Relaxed structures: Fm-3m Pt(111) on I4/mmm Mn2Au(001)

5 cells of Pt(111) on 3 of Mn2Au(001), with [1-21] along [1-10]; the film is strained by +0.8% and −3.0% in the plane and +1.6% along its normal. The learned potential PET-MAD placed the film on the substrate, for up to three pairs of terminations. DFT then relaxed up to 6 Å on each side of the interface, with the rest of the substrate held and the rest of the film rigid, and the same atoms of each slab alone.

The interface (Au9Mn18Pt30), relaxed in r2SCAN+rVV10:
57
Lattice="3.3062 3.3062 0 -6.6124 3.3062 0 0 0 38.4" pbc="T T F"
Au -1.653 1.653 6.739
Au 1.653 1.653 6.739
Au -1.653 4.959 6.739
Mn 0 0 8.165
Mn -3.306 3.306 8.165
Mn 0 3.306 8.165
Mn -1.653 1.653 9.539
Mn 1.653 1.653 9.539
Mn -1.653 4.959 9.539
Au 0 0 10.965
Au -3.306 3.306 10.965
Au 0 3.306 10.965
Mn -1.653 1.653 12.391
Mn 1.653 1.653 12.391
Mn -1.653 4.959 12.391
Mn -0.005 0.003 13.765
Mn -3.304 3.302 13.765
Mn 0.002 3.308 13.757
Au -1.652 1.657 15.198
Au -4.955 4.95 15.173
Au -1.661 4.966 15.172
Mn 0.004 3.312 16.605
Mn -3.309 3.307 16.653
Mn 3.301 3.303 16.65
Mn 1.609 1.684 17.926
Mn -1.621 4.928 17.923
Mn -1.64 1.669 18.024
Pt -3.139 6.395 19.339
Pt -3.53 3.487 19.35
Pt 0.927 2.311 20.19
Pt -1.007 4.227 20.179
Pt -1.695 1.62 20.439
Pt -5.248 3.971 22.262
Pt -2.664 4.686 22.251
Pt -3.32 2.08 22.484
Pt 2.07 3.321 22.492
Pt -0.595 2.727 22.584
Pt -4.828 2.489 24.689
Pt -2.168 3.167 24.75
Pt -4.126 5.1 24.693
Pt -0.141 1.145 24.753
Pt 0.51 3.817 24.782
Pt -1.68 1.6 27.013
Pt 0.965 2.261 27.013
Pt -3.663 3.584 27.013
Pt -1.019 4.245 27.013
Pt -3.002 6.229 27.013
Pt -3.217 2.045 29.299
Pt -0.572 2.707 29.299
Pt 2.073 3.368 29.299
Pt -5.201 4.029 29.299
Pt -2.556 4.69 29.299
Pt -0.128 1.169 31.626
Pt -4.757 2.491 31.626
Pt -2.112 3.152 31.626
Pt 0.533 3.814 31.626
Pt -4.095 5.136 31.626

The strained slab of Fm-3m Pt(111) alone (Pt30), relaxed in r2SCAN+rVV10:
30
Lattice="3.3062 3.3062 0 -6.6124 3.3062 0 0 0 25.6" pbc="T T F"
Pt -1.854 1.539 7.106
Pt 0.791 2.2 7.106
Pt -3.838 3.523 7.106
Pt -1.193 4.184 7.107
Pt -3.176 6.168 7.106
Pt -3.35 1.986 9.409
Pt -0.705 2.647 9.409
Pt 1.94 3.309 9.409
Pt -5.333 3.97 9.409
Pt -2.688 4.631 9.409
Pt -0.215 1.133 11.676
Pt -4.844 2.456 11.676
Pt -2.199 3.117 11.676
Pt 0.446 3.778 11.676
Pt -4.182 5.101 11.676
Pt -1.718 1.598 13.941
Pt 0.927 2.259 13.941
Pt -3.702 3.581 13.941
Pt -1.057 4.243 13.941
Pt -3.041 6.226 13.941
Pt -3.255 2.043 16.227
Pt -0.611 2.704 16.227
Pt 2.034 3.365 16.227
Pt -5.239 4.027 16.227
Pt -2.594 4.688 16.227
Pt -0.166 1.166 18.554
Pt -4.795 2.489 18.554
Pt -2.15 3.15 18.554
Pt 0.495 3.811 18.554
Pt -4.134 5.134 18.554
